Relaxed structures: Ga3Ba on amorphous HfO2

The learned potential PET-MAD made the oxide and the electrode by melting and quenching. DFT then relaxed the atoms toward forces of 0.1 eV/Å.

A periodic stack of oxide and electrode (Ba10Ga30Hf42O84), relaxed in r2SCAN:
166
Lattice="10.5 0 0 0 10.5 0 0 0 25.9305" pbc="T T T"
Hf 2.7 1.882 0.084
O 1.449 5.878 0.547
Hf 6.535 2.893 0.572
Hf 5.29 10.308 0.615
O 1.093 8.475 0.795
O 3.895 6.197 0.946
Hf 5.76 6.887 0.884
O 4.033 8.681 0.962
O 6.706 8.783 0.983
Hf 10.071 3.28 1.165
O 9.193 8.175 1.16
O 1.776 0.591 1.349
O 4.548 1.662 1.326
O 9.659 5.225 1.399
Hf 10.416 10.005 1.622
O 1.701 3.17 1.893
O 7.311 6.177 1.875
Hf 3.378 4.488 2.025
Hf 0.233 6.857 1.995
O 5.338 4.043 2.087
O 10.033 1.606 2.231
O 7.021 2.174 2.501
O 8.576 10.118 2.725
O 5.523 10.175 2.674
Hf 7.643 8.311 2.807
O 2.142 7.673 2.978
O 5.547 7.575 3.05
Hf 7.082 4.408 3.191
Hf 3.9 8.845 3.164
Hf 1.822 1.487 3.279
Hf 5.201 1.587 3.447
O 0.776 5.522 3.587
O 9.32 7.404 3.58
Hf 8.563 1.408 3.736
O 3.46 2.788 3.676
O 0.692 10.172 3.666
O 3.42 0.259 3.803
O 3.581 5.415 3.816
O 8.877 3.539 3.898
O 5.803 3.446 4.623
O 7.197 5.917 4.593
O 0.778 2.357 4.718
O 6.762 0.968 4.754
Hf 2.19 6.688 4.761
O 7.272 8.587 4.835
Hf 0.169 4.22 4.965
O 3.822 7.94 5.035
O 9.178 0.58 5.45
Hf 3.939 3.986 5.36
Hf 5.761 7.068 5.442
O 0.621 7.755 5.539
Hf 8.884 7.145 5.58
Hf 0.312 9.789 5.624
O 1.978 4.847 5.854
O 9.498 5.32 6.153
Hf 7.35 10.191 6.22
O 4.871 5.494 6.316
O 1.928 10.37 6.533
O 5.385 9.897 6.642
O 3.779 2.483 6.734
O 9.152 8.891 6.68
Hf 3.753 0.509 6.934
O 7.175 7.057 6.919
Ba 7.22 4.203 7.123
Ga 7.723 1.113 8.613
Ba 2.294 3.599 8.936
Ga 9.783 2.531 9.124
Ba 8.584 8.028 9.162
Ga 7.292 2.819 10.449
Ba 5.316 0.14 10.64
Ga 9.052 4.704 10.564
Ga 8.979 0.512 10.906
Ga 10.153 2.691 11.841
Ga 10.181 6.583 11.982
Ba 1.609 10.348 11.978
Ba 5.431 5.114 12.062
Ga 2.323 3.229 12.216
Ga 2.119 5.93 12.308
Ga 8.872 8.805 12.376
Ga 3.922 7.966 12.767
Ga 6.759 2.257 13.369
Ga 6.578 8.228 13.395
Ga 8.945 4.466 13.473
Ga 9.189 0.871 13.731
Ga 4.725 10.327 13.842
Ga 3.86 2.432 14.004
Ga 0.597 3.037 14.406
Ga 10.476 8.81 14.399
Ga 7.183 5.807 14.787
Ga 3.185 5.93 14.807
Ga 0.511 5.787 14.873
Ga 2.519 8.539 14.856
Ga 6.995 0.226 15.184
Ga 0.529 0.725 15.621
Ga 5.156 4.489 15.603
Ga 3.164 0.37 15.821
Ga 9.02 7.201 15.823
Ga 5.257 1.78 16.332
Ga 8.892 9.809 16.585
Ba 5.472 8.054 16.704
Ba 8.376 3.113 17.051
Ba 2.513 3.299 17.418
Ba 1.039 8.806 18.117
O 6.874 7.547 18.882
O 7.4 4.492 19.138
O 2.113 0.777 19.272
O 10.229 6.53 19.315
O 4.721 9.616 19.355
O 9.456 2.179 19.695
Hf 8.184 6.262 19.739
O 1.487 3.662 20.139
O 4.415 2.668 20.251
Hf 6.329 8.851 20.261
Hf 3.835 0.551 20.379
Hf 0.767 1.687 20.408
O 6.964 0.214 20.529
Hf 6.198 3.935 20.688
Hf 0.783 5.678 20.833
O 10.065 10.385 20.851
Hf 8.463 1.242 21.168
O 6.716 5.799 21.221
O 8.133 7.972 21.194
O 9.312 5.299 21.315
O 2.89 5.774 21.28
Hf 3.042 3.626 21.64
O 3.018 9.355 21.566
O 2.346 1.566 21.772
O 7.511 2.967 21.783
O 0.889 7.454 21.802
O 5.387 8.036 21.824
Hf 9.933 8.732 22.083
O 4.904 4.196 22.252
O 4.752 0.67 22.376
O 10.048 2.23 22.447
Hf 3.484 7.418 22.487
O 0.851 4.547 22.623
Hf 9.235 4.165 22.894
Hf 6.926 6.972 22.986
O 8.183 0.597 23.257
O 0.423 9.951 23.294
Hf 2.953 10.498 23.287
O 2.937 3.515 23.636
O 7.621 5.16 23.63
O 8.709 8.187 23.642
O 5.049 6.475 23.701
Hf 6.208 0.887 23.778
O 3.051 8.658 24.129
Hf 10.243 1.076 24.166
O 2.617 6.244 24.151
Hf 4.721 4.482 24.261
O 1.742 1.042 24.474
O 5.791 2.766 24.486
O 6.21 9.465 24.45
Hf 1.446 4.699 24.625
O 9.936 5.131 24.605
O 4.123 0.61 24.981
O 7.207 7.107 25.237
Hf 8.041 9.073 25.334
O 0.657 2.855 25.454
O 8.514 3.131 25.639
O 9.555 0.016 25.759
O 6.09 4.923 25.802
Hf 8.171 5.322 25.827
O 6.874 0.872 25.864
O 3.355 3.857 25.916
Hf 2.616 7.528 25.862

A periodic stack of oxide and electrode (Ba10Ga30Hf42O84), relaxed in r2SCAN:
166
Lattice="10.5 0 0 0 10.5 0 0 0 24.7932" pbc="T T T"
O 0.611 8.562 0.011
O 4.492 8.971 0.012
Hf 0.723 3.486 0.137
O 5.063 3.358 0.274
O 9.057 7.021 0.443
O 7.197 5.185 0.455
O 7.056 8.701 0.517
Hf 0.941 10.482 0.516
Hf 4.173 5.263 0.747
O 2.793 6.983 0.669
O 9.191 10.26 0.803
Hf 0.703 6.819 1.064
Hf 7.719 3.368 1.305
Hf 3.625 2.28 1.395
Hf 7.199 6.95 1.394
O 5.16 0.644 1.479
O 2.389 9.639 1.819
O 1.671 2.8 1.937
O 9.623 3.452 1.868
O 5.228 6.785 1.896
Hf 4.012 8.514 1.951
O 4.023 4.122 2.413
O 0.511 0.368 2.492
O 7.395 1.786 2.618
Hf 8.996 0.374 2.734
O 0.633 5.472 2.674
O 10.479 7.935 2.662
O 7.06 4.429 3.129
O 7.924 6.951 3.196
O 2.757 7.581 3.31
O 3.935 1.758 3.386
Hf 5.777 0.715 3.493
O 7.43 9.849 3.515
Hf 0.565 3.442 3.555
Hf 1.255 9.266 3.577
O 4.691 9.451 3.619
O 9.499 1.969 4.003
Hf 9.83 6.521 4.065
Hf 4.141 3.543 4.396
O 2.26 4.357 4.536
O 9.825 9.859 4.499
Hf 7.906 3.26 4.64
O 9.627 4.561 4.613
Hf 6.609 6.124 4.641
O 4.658 5.486 4.766
Hf 2.671 6.351 4.819
O 5.983 2.398 4.881
O 2.359 9.715 5.131
O 0.852 7.167 5.171
O 1.111 2.188 5.355
Hf 7.751 9.049 5.4
O 6.006 7.883 5.455
O 8.541 7.179 5.563
Hf 4.261 9.206 5.672
O 6.021 10.458 5.655
Hf 9.886 0.995 5.889
O 7.169 4.754 5.872
O 3.43 7.45 6.3
O 8.586 2.397 6.406
O 3.917 2.895 6.379
O 8.611 10.096 6.794
Hf 5.439 1.564 6.854
O 3.806 0.323 6.995
Hf 2.218 1.746 6.964
O 0.665 0.539 7.372
Ba 1.213 8.477 7.532
Ba 8.96 4.759 7.837
Ba 4.381 5.348 8.192
Ga 6.337 2.767 9.112
Ga 1.593 3.245 9.238
Ba 9.005 0.256 9.327
Ga 5.45 8.421 9.589
Ga 1.37 5.849 9.666
Ga 5.568 0.5 9.945
Ga 7.54 7.233 10.319
Ga 3.788 2.348 10.378
Ga 10.092 7.537 10.413
Ga 3.045 7.762 10.408
Ga 6.637 4.655 10.813
Ga 1.276 9.548 10.893
Ga 1.055 1.761 11.196
Ga 7.395 2.139 11.517
Ga 2.717 4.805 11.625
Ga 6.899 9.956 11.968
Ba 9.773 4.595 12.221
Ga 5.12 7.747 12.228
Ga 5.04 3.479 12.611
Ga 8.586 8.074 12.744
Ga 3.736 1.161 12.799
Ga 3.014 9.001 13.039
Ga 0.683 7.971 13.191
Ga 1.909 2.922 13.483
Ba 9.916 0.621 13.892
Ga 4.603 5.68 13.902
Ga 6.67 1.815 14.056
Ga 2.016 5.757 14.062
Ga 7.121 4.486 14.293
Ga 5.566 9.967 14.268
Ga 6.583 7.44 14.352
Ga 0.891 3.985 15.589
Ba 9.447 6.831 15.856
Ba 4.128 2.922 16.027
Ga 6.212 5.719 16.323
Ba 3.68 7.893 16.411
Ba 8.355 3.049 17.17
O 9.31 8.797 17.727
O 1.753 10.1 17.718
O 1.264 6.773 17.824
O 3.522 4.701 18.225
O 4.056 1.56 18.328
Hf 1.611 4.764 18.255
Hf 0.672 8.576 18.518
O 7.569 1.152 18.805
Hf 5.25 5.42 18.907
O 1.291 2.582 18.951
Hf 2.357 0.883 19.139
O 4.534 7.363 19.104
Hf 8.198 9.762 19.107
O 6.257 3.541 19.197
O 5.869 9.892 19.386
O 9.324 3.733 19.542
Hf 5.669 1.438 19.564
O 10.052 10.084 19.935
O 2.249 9.186 20.021
O 0.12 7.581 20.208
Hf 4.338 8.929 20.245
O 1.55 4.647 20.423
O 7.041 5.779 20.389
O 7.767 8.406 20.425
O 3.943 0.603 20.705
Hf 7.707 3.745 20.743
Hf 0.319 2.985 20.783
O 4.39 5.289 21.031
Hf 8.912 6.949 21.03
O 1.411 1.126 21.14
O 6.437 2.131 21.36
Hf 0.634 9.314 21.521
O 9.082 2.287 21.709
O 9.225 5.046 21.818
O 4.778 8.076 21.994
Hf 2.643 4.778 22.094
Hf 5.855 6.254 22.074
O 3.804 3.012 22.439
O 9.917 7.923 22.502
Hf 2.941 1.139 22.562
O 2.147 6.61 22.592
O 1.166 3.356 22.711
O 6.763 4.403 22.653
O 2.4 9.569 22.76
O 7.631 6.998 22.911
O 10.227 10.327 23.086
Hf 5.661 2.742 23.162
O 4.882 0.789 23.257
O 7.658 10.195 23.269
Hf 8.902 1.405 23.464
Hf 3.313 7.874 23.515
O 4.68 6.107 23.737
Hf 8.744 5.383 23.754
Hf 8.943 8.794 24.078
O 8.916 3.454 24.243
O 7.085 1.813 24.549
O 0.182 5.393 24.51
Hf 6.046 10.351 24.576
O 2.561 1.248 24.65
O 0.012 1.667 24.672
O 2.629 4.266 24.783

A periodic stack of oxide and electrode (Ba10Ga30Hf42O84), relaxed in r2SCAN:
166
Lattice="10.5 0 0 0 10.5 0 0 0 26.5131" pbc="T T T"
Hf 5.76 1.826 0.11
Hf 8.443 9.346 0.203
O 1.944 0.153 0.486
Hf 5.67 6.679 0.491
O 9.935 7.96 0.454
O 4.529 0.248 0.78
O 1.626 5.21 0.865
O 1.931 7.92 0.98
O 7.219 0.678 1.204
O 6.888 8.447 1.172
O 9.662 4.648 1.308
O 7.208 5.537 1.366
O 0.065 2.076 1.553
O 2.844 3.015 1.612
O 4.377 8.275 1.553
O 5.482 2.932 1.747
O 4.267 5.678 1.776
O 9.591 10.018 1.928
Hf 0.879 3.878 2.209
Hf 2.794 0.928 2.254
Hf 5.722 9.804 2.341
Hf 0.343 8.386 2.39
Hf 8.713 1.225 2.527
Hf 4.345 3.948 3.024
Hf 8.464 5.235 2.989
O 1.79 9.827 3.034
Hf 3.644 7.131 3.108
O 9.32 7.107 3.066
O 1.58 6.876 3.25
O 4.315 0.4 3.321
O 8.414 3.092 3.448
O 7.232 0.046 3.612
O 2.388 4.335 3.785
O 10.351 4.595 3.839
O 1.837 1.792 3.889
O 5.1 8.496 3.927
O 4.866 5.653 4.15
O 10.367 8.948 4.438
O 9.495 1 4.478
Hf 1.004 0.052 4.821
O 4.477 2.947 4.808
O 7.919 5.846 4.812
Hf 1.4 5.832 5.01
Hf 9.012 7.522 5.117
O 3.121 7.309 5.158
Hf 9.513 2.907 5.306
Hf 7.538 0.239 5.535
Hf 2.339 2.966 5.621
Hf 4.295 9.166 5.652
O 5.6 0.271 6.015
O 2.506 9.976 6.005
O 7.727 2.228 6.12
O 0.603 4.067 6.069
Hf 4.615 5.933 6.115
O 0.027 6.766 6.107
O 8.056 8.958 6.111
O 0.716 1.641 6.172
O 2.833 5.037 6.344
Hf 5.397 2.523 6.625
O 5.602 4.433 6.92
O 5.006 7.788 6.926
O 3.471 2.271 7.114
Ba 0.793 5.653 8.452
Ba 1.781 0.81 8.618
Ga 6.129 1.326 9.376
Ga 9.52 2.636 9.522
Ba 5.726 8.187 9.514
Ga 8.15 4.818 9.553
Ga 2.266 8.254 10.587
Ga 8.65 0.47 10.686
Ga 6.101 3.614 10.671
Ga 3.474 5.689 10.781
Ga 8.913 6.902 10.794
Ga 10.27 9.038 10.774
Ga 3.552 2.981 10.953
Ga 4.266 0.405 11.102
Ga 0.955 3.528 11.074
Ga 0.848 6.098 11.838
Ga 8.745 3.399 11.892
Ga 6.799 5.855 11.885
Ga 6.734 1.429 12.094
Ga 3.661 9.06 12.85
Ga 4.568 6.536 13.075
Ga 2.782 4.335 13.172
Ga 1.155 8.41 13.163
Ga 9.207 5.537 13.285
Ba 7.499 8.848 13.535
Ba 1.02 1.171 13.569
Ga 4.772 0.773 13.809
Ba 6.61 3.826 14.546
Ga 1.19 6.099 14.529
Ga 3.494 2.897 15.167
Ga 3.71 5.559 15.335
Ga 10.419 8.498 15.416
Ga 9.261 6.177 15.688
Ba 3.35 8.739 16.217
Ga 5.001 1.185 16.372
Ga 2.125 1.73 16.916
Ga 0.45 10.307 17.062
Ba 8.363 8.036 18.29
Ba 0.182 4.46 18.398
Ba 4.786 4.189 18.489
O 0.313 7.493 19.454
Hf 2.576 1.473 19.568
Hf 0.737 9.431 19.747
O 2.78 9.734 19.683
O 2.664 3.41 20.043
O 4.559 1.184 20.115
O 9.252 3.088 20.071
O 8.907 5.826 20.17
O 0.793 0.97 20.41
O 9.256 9.764 20.367
O 6.479 3.683 20.52
O 6.008 8.608 20.499
O 4.183 5.734 20.584
O 7.445 0.963 20.674
Hf 4.361 9.76 20.964
Hf 9.409 1.383 21.093
Hf 8.24 4.353 21.306
Hf 10.387 6.88 21.337
Hf 5.885 2.03 21.461
Hf 7.61 9.503 21.663
Hf 2.992 4.421 21.775
O 0.964 8.618 21.826
O 1.317 5.547 21.86
Hf 5.121 6.74 21.995
O 2.993 0.346 22.22
O 8.855 7.936 22.253
O 3.805 8.309 22.349
O 5.762 0.013 22.428
O 4.19 2.788 22.432
O 9.406 2.871 22.627
O 6.815 5.592 22.57
O 9.444 5.513 22.672
O 8.601 0.404 22.879
O 1.737 3.181 22.991
O 6.467 8.079 23.027
O 6.745 2.765 23.182
O 4.308 5.372 23.188
Hf 2.125 9.33 23.282
Hf 3.025 1.759 23.811
Hf 0.187 4.292 23.765
Hf 8.085 6.791 23.805
O 1.271 0.471 24.229
Hf 8.287 1.905 24.286
Hf 5.917 4.386 24.263
Hf 5.792 9.48 24.347
O 3.805 10.226 24.628
O 1.739 5.21 24.891
O 1.961 8.146 24.959
O 7.823 8.557 25.004
O 6.633 0.63 25.082
O 4.511 2.739 25.175
O 9.713 6.01 25.152
O 9.874 3.075 25.278
O 6.897 6.008 25.38
O 2.038 2.582 25.521
O 4.942 8.12 25.612
O 9.241 0.537 25.725
O 4.674 5.213 25.841
O 7.17 3.143 25.867
Hf 0.564 1.307 26.047
Hf 0.94 6.766 26.098
Hf 3.003 4.201 26.226
Hf 8.408 4.722 26.215
Hf 3.27 9.118 26.43
